Relaxed structures: Im-3 CoSb3(110) on Fd-3m Si(110)

2 cells of CoSb3(110) on 6 of Si(110), with [001] along [1-1-1]; the film is strained by +4.3% and +4.3% in the plane and −2.5% along its normal. The learned potential PET-MAD placed the film on the substrate, for up to three pairs of terminations. DFT then relaxed up to 6 Å on each side of the interface, with the rest of the substrate held and the rest of the film rigid, and the same atoms of each slab alone.

The strained slab of Im-3 CoSb3(110) alone (32 Co and 96 Sb atoms), relaxed in r2SCAN+rVV10:
128
Lattice="7.6806 5.431 0 -7.6806 10.862 0 0 0 38.4" pbc="T T F"
Co -3.549 8.89 7.148
Sb -2.508 6.53 7.358
Sb 3.178 9.388 7.504
Sb -4.166 11.298 7.735
Sb -1.874 13.055 7.723
Sb 2.311 5.227 7.767
Sb 2.094 13.268 7.843
Sb 0.143 2.46 8.741
Co 3.356 7.303 8.695
Sb 0.218 10.824 8.728
Sb 5.484 6.093 8.765
Sb -2.077 9.057 9.018
Sb 0.934 6.972 9.724
Sb -6.819 9.689 9.717
Co -1.745 14.672 9.727
Sb 3.378 3.39 9.787
Co -1.692 6.656 9.799
Co 2.145 9.345 9.807
Co -5.597 11.993 9.766
Sb -4.233 6.124 9.925
Sb -1.127 4.302 10.735
Sb -1.172 12.477 10.834
Sb 4.096 8.145 10.911
Sb -3.612 10.84 10.899
Sb 2.159 5.179 11.814
Sb -5.55 7.959 11.829
Sb 0.788 1.571 11.888
Sb 5.974 5.258 11.866
Sb 0.822 9.732 11.918
Sb -1.679 7.946 11.961
Co 0.192 3.887 12.903
Co 4.037 6.6 12.902
Co -3.643 9.315 12.902
Co 0.192 12.033 12.903
Sb -0.442 6.186 13.877
Sb 2.076 7.967 13.874
Sb -5.605 10.683 13.874
Sb -0.442 14.332 13.877
Sb -1.758 2.571 13.989
Sb -1.758 10.717 13.989
Sb 1.568 3.467 14.976
Sb 3.975 5.171 14.98
Sb -3.705 7.887 14.98
Sb 1.568 11.613 14.976
Sb -0.468 0.746 16.048
Sb -2.981 4.307 15.98
Co -1.725 6.599 16.011
Sb -0.468 8.892 16.048
Co 2.116 9.315 16.01
Co -5.565 12.031 16.01
Sb -2.981 12.454 15.98
Co -1.725 14.745 16.011
Sb 0.261 5.308 17.035
Sb 2.67 7.021 17.038
Sb -5.011 9.736 17.038
Sb 0.261 13.454 17.035
Sb -1.692 2.482 18.037
Sb -1.692 10.629 18.037
Sb 2.155 2.52 18.145
Sb 4.675 4.303 18.144
Sb -3.006 7.019 18.144
Sb 2.155 10.666 18.145
Co 0.197 3.884 19.119
Co 4.032 6.602 19.12
Co -3.648 9.318 19.12
Co 0.197 12.031 19.119
Sb -1.764 5.252 20.092
Sb 3.398 8.901 20.094
Sb -4.282 11.617 20.094
Sb -1.764 13.398 20.092
Sb 2.082 5.286 20.206
Sb -5.598 8.002 20.206
Sb 0.135 2.456 21.197
Sb 5.408 6.182 21.194
Sb -2.272 8.898 21.194
Sb 0.135 10.603 21.197
Co -1.724 6.6 22.228
Sb 0.859 7.023 22.197
Co 2.116 9.314 22.228
Sb -6.821 9.738 22.197
Co -5.565 12.03 22.228
Co -1.724 14.746 22.228
Sb 3.372 3.461 22.265
Sb -4.309 6.177 22.265
Sb -1.17 4.305 23.255
Sb 4.101 8.023 23.253
Sb -3.58 10.739 23.253
Sb -1.17 12.452 23.255
Sb 2.148 5.197 24.254
Sb -5.532 7.913 24.254
Sb 0.835 1.588 24.361
Sb 5.996 5.235 24.362
Sb -1.685 7.951 24.362
Sb 0.835 9.734 24.361
Co 0.192 3.887 25.338
Co 4.037 6.6 25.336
Co -3.643 9.315 25.336
Co 0.192 12.033 25.338
Sb -0.436 6.194 26.307
Sb 2.079 7.946 26.329
Sb -5.602 10.662 26.329
Sb -0.436 14.341 26.307
Sb -1.755 2.57 26.419
Sb -1.755 10.716 26.419
Sb 1.556 3.443 27.418
Sb 3.971 5.144 27.381
Sb -3.71 7.86 27.381
Sb 1.556 11.589 27.418
Sb -2.993 4.354 28.402
Sb -2.993 12.5 28.402
Sb -0.489 0.788 28.52
Co -1.764 6.633 28.459
Sb -0.489 8.935 28.52
Co 2.126 9.303 28.455
Co -5.554 12.019 28.455
Co -1.763 14.779 28.459
Sb 0.25 5.357 29.407
Sb 2.733 6.912 29.437
Sb -4.948 9.628 29.437
Sb 0.25 13.503 29.407
Sb -1.711 2.62 30.444
Sb -1.711 10.766 30.444
Sb 2.195 2.579 30.522
Sb 4.495 4.4 30.495
Sb -3.186 7.115 30.495
Sb 2.195 10.725 30.522
Co 0.242 3.806 31.229
Co 0.242 11.953 31.229

The interface (32 Co, 12 H, 96 Sb and 144 Si atoms), relaxed in r2SCAN+rVV10:
284
Lattice="7.6806 5.431 0 -7.6806 10.862 0 0 0 61.44" pbc="T T F"
H 0.008 2.223 6.859
H -1.909 4.58 6.859
H 1.932 4.58 6.859
H 5.772 4.58 6.859
H -3.832 7.654 6.859
H 0.008 7.654 6.859
H 3.848 7.654 6.859
H -5.749 10.012 6.859
H -1.909 10.011 6.859
H 1.932 10.011 6.859
H -3.832 13.085 6.859
H 0.008 13.085 6.859
Si 0.008 1.355 8.076
Si -1.913 5.451 8.075
Si 1.927 5.451 8.075
Si 5.768 5.451 8.075
Si -3.832 6.786 8.076
Si 0.008 6.786 8.076
Si 3.849 6.786 8.076
Si -5.753 10.882 8.075
Si -1.913 10.882 8.075
Si 1.928 10.882 8.075
Si -3.832 12.217 8.076
Si 0.008 12.217 8.076
Si 0.006 2.723 9.975
Si 3.846 2.723 9.975
Si -1.913 4.077 9.974
Si 1.927 4.077 9.974
Si 5.767 4.077 9.974
Si -3.834 8.154 9.975
Si 0.006 8.154 9.975
Si 3.846 8.154 9.975
Si -5.754 9.508 9.974
Si -1.914 9.508 9.974
Si 1.927 9.508 9.974
Si 0.006 13.585 9.975
Si 0.004 1.359 11.888
Si -1.918 5.435 11.889
Si 1.922 5.435 11.889
Si 5.763 5.435 11.889
Si -3.836 6.79 11.888
Si 0.004 6.79 11.888
Si 3.844 6.79 11.888
Si -5.758 10.866 11.889
Si -1.918 10.866 11.889
Si 1.922 10.866 11.889
Si -3.836 12.221 11.888
Si 0.004 12.221 11.888
Si 0 2.716 13.802
Si 3.84 2.716 13.802
Si -1.92 4.073 13.802
Si 1.92 4.073 13.802
Si 5.76 4.073 13.802
Si -3.84 8.147 13.802
Si 0 8.146 13.802
Si 3.84 8.146 13.802
Si -5.76 9.504 13.802
Si -1.92 9.504 13.802
Si 1.92 9.504 13.802
Si 0 13.578 13.802
Si 0 1.358 15.722
Si -1.92 5.431 15.722
Si 1.92 5.431 15.722
Si 5.76 5.431 15.722
Si -3.84 6.789 15.722
Si 0 6.789 15.722
Si 3.84 6.789 15.722
Si -5.76 10.862 15.722
Si -1.92 10.862 15.722
Si 1.92 10.862 15.722
Si -3.84 12.22 15.722
Si 0 12.22 15.722
Si 0 2.716 17.643
Si 3.84 2.715 17.643
Si -1.92 4.073 17.643
Si 1.92 4.073 17.643
Si 5.76 4.073 17.643
Si -3.84 8.147 17.643
Si 0 8.146 17.643
Si 3.84 8.146 17.643
Si -5.76 9.504 17.643
Si -1.92 9.504 17.643
Si 1.92 9.504 17.643
Si 0 13.578 17.643
Si 0 1.358 19.563
Si -1.92 5.431 19.563
Si 1.92 5.431 19.563
Si 5.76 5.431 19.563
Si -3.84 6.789 19.563
Si 0 6.789 19.563
Si 3.84 6.789 19.563
Si -5.76 10.862 19.563
Si -1.92 10.862 19.563
Si 1.92 10.862 19.563
Si -3.84 12.22 19.563
Si 0 12.22 19.563
Si 0 2.716 21.483
Si 3.84 2.715 21.483
Si -1.92 4.073 21.483
Si 1.92 4.073 21.483
Si 5.76 4.073 21.483
Si -3.84 8.147 21.483
Si 0 8.146 21.483
Si 3.84 8.146 21.483
Si -5.76 9.504 21.483
Si -1.92 9.504 21.483
Si 1.92 9.504 21.483
Si 0 13.578 21.483
Si 0 1.358 23.403
Si -1.92 5.431 23.403
Si 1.92 5.431 23.403
Si 5.76 5.431 23.403
Si -3.84 6.789 23.403
Si 0 6.789 23.403
Si 3.84 6.789 23.403
Si -5.76 10.862 23.403
Si -1.92 10.862 23.403
Si 1.92 10.862 23.403
Si -3.84 12.22 23.403
Si 0 12.22 23.403
Si 0.004 2.719 25.322
Si 3.821 2.712 25.317
Si -1.905 4.098 25.313
Si 1.903 4.083 25.28
Si 3.842 8.192 25.281
Si -5.772 9.483 25.346
Si -1.923 9.472 25.313
Si 1.907 9.512 25.332
Si -1.901 14.897 25.314
Si -3.856 8.114 25.374
Si 0 8.144 25.361
Si 0.022 13.538 25.354
Si 1.872 5.535 27.108
Si 5.799 5.52 27.138
Si -3.897 12.059 27.132
Si -1.894 5.475 27.22
Si 3.853 6.803 27.152
Si -1.882 10.9 27.183
Si 0.028 1.415 27.281
Si -3.862 6.756 27.334
Si -5.848 10.781 27.319
Si 1.96 10.764 27.327
Si 0.057 12.179 27.302
Si -0.025 6.899 27.379
Si 3.773 2.731 28.81
Si 1.8 3.957 28.776
Si 5.698 4.048 28.929
Si -1.929 9.436 28.936
Si -1.819 3.993 29.013
Si 4.02 7.925 29.196
Si -3.866 8.182 29.215
Si 2.026 9.291 29.204
Si -0.087 13.501 29.244
Si -5.853 9.455 29.326
Si 0.004 2.566 29.364
Si -0.038 8.102 29.495
Co 4.946 6.042 30.185
Sb 2.69 5.248 30.79
Co -2.177 8.282 30.755
Sb -1.821 5.845 30.899
Sb 3.091 10.415 31.344
Sb -4.233 13.183 31.355
Sb 5.646 4.133 31.575
Sb 0.005 12.254 31.779
Sb -6.025 9.955 31.985
Sb -2.276 10.431 32.031
Sb 0.011 3.639 32.178
Sb 1.318 7.266 32.151
Sb 5.181 7.464 32.216
Sb -4.214 7.748 32.178
Co -0.603 5.918 33.157
Co 3.198 8.746 33.196
Co -4.302 11.533 33.151
Co -0.453 14.305 33.207
Sb -1.248 8.385 34.016
Sb 1.377 1.998 34.147
Sb 1.256 10.163 34.091
Sb 6.566 5.748 34.187
Sb -2.528 4.694 34.278
Sb -2.385 12.889 34.33
Sb 0.778 5.629 35.225
Sb -4.409 10.098 35.242
Sb 3.175 7.338 35.261
Sb 0.878 13.831 35.266
Sb 3.971 3.775 36.239
Sb -3.709 6.491 36.239
Sb -1.197 2.929 36.306
Co 1.388 3.353 36.269
Co 5.228 6.067 36.27
Co -2.453 8.782 36.27
Sb -1.197 11.076 36.306
Co 1.387 11.499 36.269
Sb -0.468 7.491 37.294
Sb 1.942 9.205 37.297
Sb -5.739 11.92 37.297
Sb -0.468 15.638 37.294
Sb -2.42 4.666 38.295
Sb -2.42 12.812 38.295
Sb 1.427 4.703 38.403
Sb 3.946 6.487 38.403
Sb -3.734 9.202 38.403
Sb 1.427 12.85 38.403
Co -0.531 6.068 39.378
Co 3.304 8.786 39.379
Co -4.377 11.501 39.379
Co -0.531 14.215 39.378
Sb 2.67 2.938 40.353
Sb 5.188 4.72 40.351
Sb -2.493 7.435 40.351
Sb 2.67 11.085 40.353
Sb 1.354 7.47 40.465
Sb -6.327 10.186 40.465
Sb -0.594 4.64 41.456
Sb 4.68 8.366 41.453
Sb -3.001 11.082 41.453
Sb -0.594 12.786 41.456
Sb 0.131 1.06 42.456
Co 1.387 3.351 42.487
Sb 2.644 5.645 42.524
Co 5.228 6.068 42.487
Sb -5.037 8.36 42.524
Co -2.453 8.784 42.487
Sb 0.131 9.206 42.456
Co 1.387 11.498 42.487
Sb -1.899 6.489 43.514
Sb 3.373 10.207 43.511
Sb -4.308 12.922 43.511
Sb -1.899 14.636 43.514
Sb 1.42 7.381 44.513
Sb -6.261 10.097 44.513
Sb 0.106 3.771 44.62
Sb 5.267 7.419 44.621
Sb -2.413 10.134 44.621
Sb 0.106 11.918 44.62
Co -0.536 6.07 45.597
Co 3.309 8.784 45.595
Co -4.372 11.499 45.595
Co -0.536 14.217 45.597
Sb 1.348 2.004 46.568
Sb 6.51 5.654 46.57
Sb -1.17 8.369 46.57
Sb 1.348 10.151 46.568
Sb -2.486 4.755 46.682
Sb -2.486 12.901 46.682
Sb 0.84 5.651 47.67
Sb 3.247 7.355 47.673
Sb -4.434 10.071 47.673
Sb 0.84 13.797 47.67
Sb -1.197 2.929 48.741
Co 1.388 3.353 48.704
Sb 3.971 3.775 48.673
Co 5.228 6.067 48.704
Sb -3.709 6.491 48.673
Co -2.453 8.782 48.704
Sb -1.197 11.076 48.741
Co 1.387 11.499 48.704
Sb -0.481 7.495 49.676
Sb 1.953 9.204 49.69
Sb -5.728 11.92 49.69
Sb -0.481 15.642 49.676
Sb -2.449 4.687 50.731
Sb -2.449 12.834 50.731
Sb 1.458 4.692 50.867
Sb 3.962 6.434 50.904
Sb -3.718 9.15 50.904
Sb 1.458 12.839 50.867
Co -0.542 6.082 51.744
Co -0.542 14.229 51.744
Co 3.298 8.768 51.802
Co -4.383 11.484 51.802
Sb 1.069 7.837 52.568
Sb -6.612 10.552 52.568
Sb 2.705 2.889 52.87
Sb 5.184 4.614 52.872
Sb -2.497 7.33 52.872
Sb 2.705 11.035 52.87
Sb -0.62 4.675 53.775
Sb 4.747 8.431 53.825
Sb -2.934 11.146 53.825
Sb -0.619 12.821 53.775
Sb -0.447 1.364 54.303
Sb -0.447 9.511 54.303
Co 1.057 3.214 54.622
Co 1.057 11.361 54.622

The strained slab of Im-3 CoSb3(110) alone (32 Co and 96 Sb atoms), relaxed in r2SCAN+rVV10:
128
Lattice="7.6806 5.431 0 -7.6806 10.862 0 0 0 38.4" pbc="T T F"
Co 5.056 5.891 7.042
Sb 2.797 5.156 7.285
Sb -1.653 6.003 7.428
Sb 3.321 10.288 7.843
Sb -1.783 14.666 7.82
Sb -4.206 13.15 7.868
Sb -0.043 3.793 8.727
Co -1.961 8.057 8.696
Sb 5.204 7.471 8.843
Sb -2.442 10.427 8.765
Sb 0.02 11.962 8.767
Sb 1.643 6.99 9.133
Sb -4.239 7.438 9.079
Sb -5.971 9.712 9.08
Co -0.601 6.079 9.859
Co 3.27 8.79 9.879
Co -4.399 11.574 9.856
Co -0.501 14.209 9.921
Sb 1.276 2.056 10.764
Sb 6.477 5.69 10.791
Sb 1.281 10.202 10.782
Sb -1.128 8.364 10.918
Sb -2.494 4.716 10.962
Sb -2.445 12.882 10.956
Sb 0.784 5.641 11.966
Sb 3.213 7.37 11.992
Sb -4.452 10.097 11.959
Sb 0.825 13.813 12.004
Sb -1.222 2.927 13.023
Co 1.362 3.35 12.986
Sb 3.946 3.773 12.955
Co 5.202 6.064 12.986
Sb -3.735 6.489 12.955
Co -2.478 8.78 12.986
Sb -1.222 11.073 13.023
Co 1.362 11.497 12.986
Sb -0.493 7.489 14.011
Sb 1.916 9.202 14.013
Sb -5.764 11.918 14.013
Sb -0.493 15.635 14.011
Sb -2.446 4.663 15.012
Sb -2.446 12.81 15.012
Sb 1.402 4.701 15.12
Sb 3.921 6.484 15.119
Sb -3.76 9.2 15.119
Sb 1.402 12.847 15.12
Co -0.557 6.066 16.094
Co 3.278 8.784 16.096
Co -4.402 11.499 16.096
Co -0.557 14.212 16.094
Sb 2.645 2.936 17.069
Sb 5.162 4.718 17.067
Sb -2.518 7.433 17.067
Sb 2.645 11.082 17.069
Sb 1.328 7.468 17.181
Sb -6.352 10.183 17.181
Sb -0.619 4.637 18.172
Sb 4.655 8.364 18.169
Sb -3.026 11.079 18.169
Sb -0.619 12.784 18.172
Sb 0.105 1.058 19.172
Co 1.362 3.349 19.204
Sb 2.618 5.643 19.24
Co 5.202 6.066 19.203
Sb -5.062 8.358 19.24
Co -2.478 8.781 19.203
Sb 0.106 9.204 19.172
Co 1.362 11.495 19.204
Sb -1.924 6.487 20.23
Sb 3.347 10.204 20.228
Sb -4.333 12.92 20.228
Sb -1.924 14.633 20.23
Sb 1.395 7.379 21.229
Sb -6.286 10.094 21.229
Sb 0.081 3.769 21.337
Sb 5.242 7.416 21.337
Sb -2.439 10.132 21.337
Sb 0.081 11.916 21.337
Co -0.562 6.068 22.313
Co 3.284 8.781 22.311
Co -4.397 11.497 22.311
Co -0.562 14.215 22.313
Sb 1.322 2.002 23.284
Sb 6.485 5.651 23.287
Sb -1.196 8.367 23.287
Sb 1.322 10.149 23.284
Sb -2.512 4.752 23.399
Sb -2.512 12.899 23.399
Sb 0.814 5.648 24.387
Sb 3.221 7.353 24.39
Sb -4.459 10.068 24.39
Sb 0.814 13.795 24.387
Co 1.362 3.35 25.42
Sb 3.946 3.773 25.39
Co 5.202 6.064 25.421
Sb -3.735 6.489 25.39
Co -2.478 8.78 25.421
Co 1.362 11.497 25.42
Sb -1.222 2.927 25.458
Sb -1.222 11.073 25.458
Sb -0.506 7.493 26.392
Sb 1.927 9.202 26.407
Sb -5.753 11.918 26.407
Sb -0.506 15.64 26.392
Sb -2.475 4.685 27.448
Sb -2.475 12.831 27.448
Sb 1.433 4.69 27.583
Sb 3.937 6.432 27.62
Sb -3.744 9.147 27.62
Sb 1.433 12.836 27.583
Co -0.567 6.08 28.46
Co 3.272 8.766 28.518
Co -4.408 11.482 28.518
Co -0.567 14.226 28.46
Sb 1.044 7.834 29.285
Sb -6.637 10.55 29.285
Sb 2.68 2.886 29.586
Sb 5.158 4.612 29.589
Sb -2.522 7.327 29.589
Sb 2.68 11.033 29.586
Sb -0.645 4.672 30.491
Sb 4.721 8.428 30.542
Sb -2.96 11.144 30.542
Sb -0.645 12.819 30.491
Sb -0.472 1.362 31.019
Sb -0.472 9.508 31.019
Co 1.032 3.212 31.338
Co 1.032 11.358 31.338
